Relaxed surfaces of PtAl (P213)

Miller indices refer to the conventional cell with roughly a = 4.9 Å. A slab's termination, or an adsorbate's site, needn't be the most stable one. Unless it was free, the lattice is the bulk crystal's, which may come from another functional.

A (100) slab with H added as an adsorbate (Al16HPt16), relaxed in RPBE with the first 20 atoms held:
33
Lattice="4.9443 4.9443 0 -4.9443 4.9443 0 0 0 22.576" pbc="T T F"
Al 1.689 3.19 5.987
Pt -4.139 5.726 6.004
Pt 0.805 5.726 6.004
Al 1.689 8.134 5.987
Al -1.687 5.751 6.674
Al 3.257 5.751 6.674
Pt -0.794 3.281 6.781
Pt -0.794 8.225 6.781
Al 0.745 1.722 8.364
Pt -3.228 4.171 8.416
Pt 1.717 4.171 8.416
Al 0.745 6.666 8.364
Al -0.758 4.174 9.235
Pt -1.716 6.618 9.239
Pt 3.228 6.618 9.239
Al -0.758 9.119 9.235
Pt 0.756 0.798 10.837
Al -3.23 3.242 10.841
Al 1.714 3.242 10.841
Pt 0.756 5.743 10.837
Pt -0.742 3.26 11.663
Al -1.728 5.722 11.717
Al 3.247 5.701 11.721
Pt -0.764 8.167 11.709
Pt -3.226 4.172 13.26
Pt 1.699 4.176 13.283
Al 0.846 1.692 13.417
Al 0.823 6.659 13.415
Pt -1.623 1.739 14.068
Al -0.775 4.292 14.069
Al 4.2 4.271 14.154
Pt -1.581 6.779 14.199
H -1.508 6.389 15.757

A (100) slab with H added as an adsorbate (Al16HPt16), relaxed in RPBE with the first 20 atoms held:
33
Lattice="4.9443 4.9443 0 -4.9443 4.9443 0 0 0 22.576" pbc="T T F"
Al 1.689 3.19 5.987
Pt -4.139 5.726 6.004
Pt 0.805 5.726 6.004
Al 1.689 8.134 5.987
Al -1.687 5.751 6.674
Al 3.257 5.751 6.674
Pt -0.794 3.281 6.781
Pt -0.794 8.225 6.781
Al 0.745 1.722 8.364
Pt -3.228 4.171 8.416
Pt 1.717 4.171 8.416
Al 0.745 6.666 8.364
Al -0.758 4.174 9.235
Pt -1.716 6.618 9.239
Pt 3.228 6.618 9.239
Al -0.758 9.119 9.235
Pt 0.756 0.798 10.837
Al -3.23 3.242 10.841
Al 1.714 3.242 10.841
Pt 0.756 5.743 10.837
Pt -0.754 3.245 11.668
Al -1.724 5.705 11.734
Al 3.242 5.69 11.716
Pt -0.755 8.179 11.686
Pt -3.257 4.165 13.297
Pt 1.687 4.168 13.267
Al 0.81 1.676 13.38
Al 0.785 6.631 13.396
Pt -1.652 1.693 14.07
Al -0.783 4.221 14.105
Al 4.158 4.207 14.16
Pt -1.654 6.624 14.221
H -0.932 7.597 15.405

A (100) slab with CO added as an adsorbate (Al16COPt16), relaxed in RPBE with the first 20 atoms held:
34
Lattice="4.9443 4.9443 0 -4.9443 4.9443 0 0 0 22.576" pbc="T T F"
Al 1.689 3.19 5.987
Pt -4.139 5.726 6.004
Pt 0.805 5.726 6.004
Al 1.689 8.134 5.987
Al -1.687 5.751 6.674
Al 3.257 5.751 6.674
Pt -0.794 3.281 6.781
Pt -0.794 8.225 6.781
Al 0.745 1.722 8.364
Pt -3.228 4.171 8.416
Pt 1.717 4.171 8.416
Al 0.745 6.666 8.364
Al -0.758 4.174 9.235
Pt -1.716 6.618 9.239
Pt 3.228 6.618 9.239
Al -0.758 9.119 9.235
Pt 0.756 0.798 10.837
Al -3.23 3.242 10.841
Al 1.714 3.242 10.841
Pt 0.756 5.743 10.837
Pt -0.749 3.255 11.646
Al -1.722 5.731 11.748
Al 3.242 5.711 11.705
Pt -0.766 8.157 11.739
Pt -3.217 4.19 13.272
Pt 1.705 4.194 13.257
Al 0.83 1.71 13.401
Al 0.828 6.663 13.4
Al -0.747 4.245 14.045
Pt -1.634 1.749 14.063
Al 4.207 4.318 14.102
Pt -1.61 6.772 14.282
C -1.642 6.798 16.198
O -1.682 6.75 17.355
